Relaxed surfaces of HfMo6S14I4Br2Cl6 (C2)

Miller indices refer to the conventional cell with roughly a = 22.2 Å, b = 12.7 Å, c = 9.7 Å, beta = 139.4°. A slab's termination, or an adsorbate's site, needn't be the most stable one. Unless it was free, the lattice is the bulk crystal's, which may come from another functional.

A (001) slab (4 Br, 12 Cl, 2 Hf, 8 I, 12 Mo and 28 S atoms), relaxed in r2SCAN+D4:
66
Lattice="12.6259 0 0 -6.3129 11.0941 0 0 0 25.6428" pbc="T T F"
S 1.647 0.868 7.602
S 6.174 9.263 7.634
S 11.034 1.038 7.69
I -2.894 8.889 7.832
I 0.245 4.123 7.969
Cl 5.864 1.799 8.158
Cl 8.141 4.402 8.173
Cl 4.734 5.079 8.154
Br 2.784 9.289 8.197
S 0.085 7.453 8.41
Mo -4.98 10.255 9.239
S 2.6 1.335 9.318
Mo 0.108 1.579 9.289
Mo 4.944 10.405 9.335
S 10.224 1.597 9.448
S 6.185 8.216 9.359
Hf 6.239 3.76 9.529
S -2.383 5.878 10.022
S -0.149 10.34 10.028
S 2.602 6.179 10.136
Mo -1.37 8.166 10.116
Mo 0.111 5.905 10.184
Mo 1.327 8.322 10.208
S 0.088 0.011 11.04
Cl 7.742 2.505 11.088
Cl 4.395 3.089 11.09
Cl 6.564 5.708 11.082
Br -3.527 9.31 11.248
I 0.23 3.353 11.508
I 3.45 9.631 11.599
S -1.586 6.46 11.789
S -0.141 9.355 11.795
S 1.648 6.626 11.868
S 6.172 1.953 13.848
S 7.961 4.682 13.775
S 4.726 4.847 13.854
I 9.763 1.676 14.044
I 6.543 7.954 14.135
Br 2.786 1.998 14.395
S 0.088 0.202 14.602
Cl 0.251 5.6 14.561
Cl -1.918 8.218 14.553
Cl 1.429 8.802 14.555
Mo 7.64 2.985 15.435
Mo 4.943 3.142 15.527
S 8.915 5.129 15.506
Mo 6.424 5.402 15.459
S 6.164 0.967 15.615
S 3.93 5.429 15.621
Hf -0.074 7.548 16.114
S 3.912 9.711 16.195
Mo 11.257 0.902 16.308
S -0.128 3.092 16.284
S -3.713 9.972 16.325
Mo 1.333 1.052 16.404
Mo 6.421 9.728 16.354
S 6.398 3.855 17.233
Br 9.097 2.018 17.445
Cl -1.579 6.229 17.488
Cl 1.828 6.905 17.47
Cl -0.449 9.508 17.485
I 6.558 7.184 17.674
I 3.419 2.418 17.81
S -0.139 2.045 18.009
S 4.721 10.27 17.953
S -4.666 10.44 18.041
